Relaxed structures: Fm-3m LiF(100) on Pa-3 MgSe2(100)

5 cells of LiF(100) on 1 of MgSe2(100), with [031] along [010]; the film is strained by +2.7% and +2.7% in the plane and −1.5% along its normal. The learned potential PET-MAD placed the film on the substrate, for up to three pairs of terminations. DFT then relaxed up to 6 Å on each side of the interface, with the rest of the substrate held and the rest of the film rigid, and the same atoms of each slab alone.

The interface (45 F, 45 Li, 12 Mg and 24 Se atoms), relaxed in r2SCAN+rVV10:
126
Lattice="6.4411 0 0 0 6.4411 0 0 0 50.4" pbc="T T F"
Se 5.731 0.814 7.309
Se 3.928 4.031 7.305
Mg 3.337 0.027 8.235
Mg 6.322 3.251 8.235
Se 2.534 2.607 8.626
Se 0.686 5.831 8.629
Se 5.732 2.509 10.66
Se 3.929 5.727 10.661
Mg 3.185 3.2 11.252
Mg 0.034 6.424 11.255
Se 2.534 0.686 11.98
Se 0.686 3.907 11.98
Se 5.755 0.686 13.828
Se 3.907 3.907 13.828
Mg 3.22 0 14.514
Mg 0 3.22 14.514
Se 2.534 2.534 15.2
Se 0.686 5.755 15.2
Se 5.755 2.534 17.049
Se 3.907 5.755 17.049
Mg 0 0 17.735
Mg 3.22 3.22 17.735
Se 2.534 0.686 18.421
Se 0.686 3.907 18.421
Se 5.748 0.7 20.232
Se 3.912 3.9 20.284
Mg 3.245 0.016 20.972
Mg 0.01 3.177 20.972
Se 0.702 5.718 21.518
Se 2.583 2.557 21.737
Se 5.706 2.618 23.625
Se 3.873 5.783 23.613
Mg 0.018 0.062 23.857
Mg 3.23 3.277 24.487
Se 2.378 0.786 24.761
Se 0.708 4.114 24.787
F 3.541 3.309 26.466
Li 5.191 2.389 27.28
Li 3.923 4.989 27.343
F 4.512 0.44 27.417
Li 2.516 0.831 27.356
F 0.643 1.709 27.417
Li 1.09 3.704 27.373
F 1.896 5.496 27.518
Li 6.417 6.197 27.516
F 5.755 4.341 27.581
F 2.584 1.106 29.342
Li 0.639 1.715 29.349
Li 4.488 0.449 29.352
F 5.077 2.37 29.361
F 1.315 3.594 29.387
Li 5.734 4.282 29.422
F 3.816 4.891 29.396
Li 1.918 5.521 29.396
F 6.424 6.243 29.432
Li 3.201 2.995 29.513
F 4.479 0.419 31.347
Li 2.554 1.05 31.346
F 0.623 1.711 31.349
Li 5.14 2.337 31.352
F 3.202 2.987 31.383
Li 1.257 3.628 31.358
F 5.778 4.275 31.355
Li 3.845 4.942 31.36
F 1.915 5.571 31.352
Li 6.422 6.226 31.35
Li 4.489 0.415 33.314
F 2.557 1.059 33.314
Li 0.624 1.703 33.314
F 5.133 2.347 33.314
Li 3.201 2.991 33.314
F 1.268 3.635 33.314
Li 5.777 4.279 33.314
F 3.845 4.924 33.314
Li 1.912 5.568 33.314
F 6.421 6.212 33.314
F 4.489 0.415 35.268
Li 2.557 1.059 35.268
F 0.624 1.703 35.268
Li 5.133 2.347 35.268
F 3.201 2.991 35.268
Li 1.268 3.635 35.268
F 5.777 4.279 35.268
Li 3.845 4.924 35.268
F 1.912 5.568 35.268
Li 6.421 6.212 35.268
Li 4.489 0.415 37.222
F 2.557 1.059 37.222
Li 0.624 1.703 37.222
F 5.133 2.347 37.222
Li 3.201 2.991 37.222
F 1.268 3.635 37.222
Li 5.777 4.279 37.222
F 3.845 4.924 37.222
Li 1.912 5.568 37.222
F 6.421 6.212 37.222
F 4.489 0.415 39.177
Li 2.557 1.059 39.177
F 0.624 1.703 39.177
Li 5.133 2.347 39.177
F 3.201 2.991 39.177
Li 1.268 3.635 39.177
F 5.777 4.279 39.177
Li 3.845 4.924 39.177
F 1.912 5.568 39.177
Li 6.421 6.212 39.177
Li 4.495 0.417 41.147
F 2.557 1.059 41.134
Li 0.63 1.705 41.147
F 5.133 2.347 41.134
Li 3.207 2.993 41.147
F 1.269 3.635 41.134
Li 5.783 4.282 41.147
F 3.845 4.923 41.134
Li 1.918 5.57 41.147
F 6.422 6.211 41.134
F 4.491 0.416 43.131
Li 2.558 1.057 43.053
F 0.626 1.704 43.131
Li 5.134 2.345 43.053
F 3.203 2.992 43.131
Li 1.27 3.633 43.053
F 5.779 4.28 43.131
Li 3.846 4.921 43.053
F 1.915 5.569 43.131
Li 6.423 6.209 43.053

The strained slab of Fm-3m LiF(100) alone (45 F and 45 Li atoms), relaxed in r2SCAN+rVV10:
90
Lattice="6.4411 0 0 0 6.4411 0 0 0 28.8" pbc="T T F"
F 4.498 0.405 6.551
Li 2.565 1.046 6.611
F 0.633 1.694 6.552
Li 5.141 2.332 6.611
F 3.21 2.981 6.552
Li 1.277 3.622 6.612
F 5.786 4.27 6.552
Li 3.854 4.909 6.611
F 1.921 5.558 6.552
Li 6.43 6.197 6.611
Li 4.495 0.402 8.523
F 2.566 1.049 8.534
Li 0.632 1.692 8.522
F 5.142 2.337 8.535
Li 3.208 2.978 8.522
F 1.277 3.626 8.535
Li 5.785 4.269 8.522
F 3.854 4.914 8.534
Li 1.92 5.556 8.522
F 6.43 6.202 8.535
F 4.496 0.405 10.49
Li 2.563 1.047 10.492
F 0.633 1.693 10.49
Li 5.139 2.336 10.491
F 3.21 2.982 10.49
Li 1.274 3.627 10.491
F 5.786 4.27 10.49
Li 3.852 4.912 10.491
F 1.921 5.558 10.49
Li 6.43 6.201 10.491
Li 4.496 0.405 12.449
F 2.564 1.049 12.449
Li 0.632 1.693 12.449
F 5.141 2.338 12.449
Li 3.208 2.982 12.449
F 1.276 3.626 12.449
Li 5.785 4.27 12.449
F 3.852 4.914 12.449
Li 1.92 5.558 12.449
F 6.429 6.202 12.449
F 4.496 0.405 14.403
Li 2.564 1.049 14.403
F 0.632 1.693 14.403
Li 5.141 2.338 14.403
F 3.208 2.982 14.403
Li 1.276 3.626 14.403
F 5.785 4.27 14.403
Li 3.852 4.914 14.403
F 1.92 5.558 14.403
Li 6.429 6.202 14.403
Li 4.496 0.405 16.358
F 2.564 1.049 16.358
Li 0.632 1.693 16.358
F 5.141 2.338 16.358
Li 3.208 2.982 16.358
F 1.276 3.626 16.358
Li 5.785 4.27 16.358
F 3.852 4.914 16.358
Li 1.92 5.558 16.358
F 6.429 6.202 16.358
F 4.496 0.405 18.312
Li 2.564 1.049 18.312
F 0.632 1.693 18.312
Li 5.141 2.338 18.312
F 3.208 2.982 18.312
Li 1.276 3.626 18.312
F 5.785 4.27 18.312
Li 3.852 4.914 18.312
F 1.92 5.558 18.312
Li 6.429 6.202 18.312
Li 4.503 0.407 20.282
F 2.565 1.049 20.269
Li 0.638 1.695 20.282
F 5.141 2.337 20.269
Li 3.214 2.984 20.282
F 1.276 3.625 20.269
Li 5.791 4.272 20.282
F 3.853 4.913 20.269
Li 1.926 5.56 20.282
F 6.429 6.202 20.269
Li 2.566 1.047 22.188
Li 5.142 2.335 22.188
Li 1.277 3.623 22.188
Li 3.854 4.912 22.188
Li 6.43 6.2 22.188
F 4.499 0.406 22.267
F 0.634 1.694 22.267
F 3.211 2.982 22.267
F 5.787 4.271 22.267
F 1.922 5.559 22.267
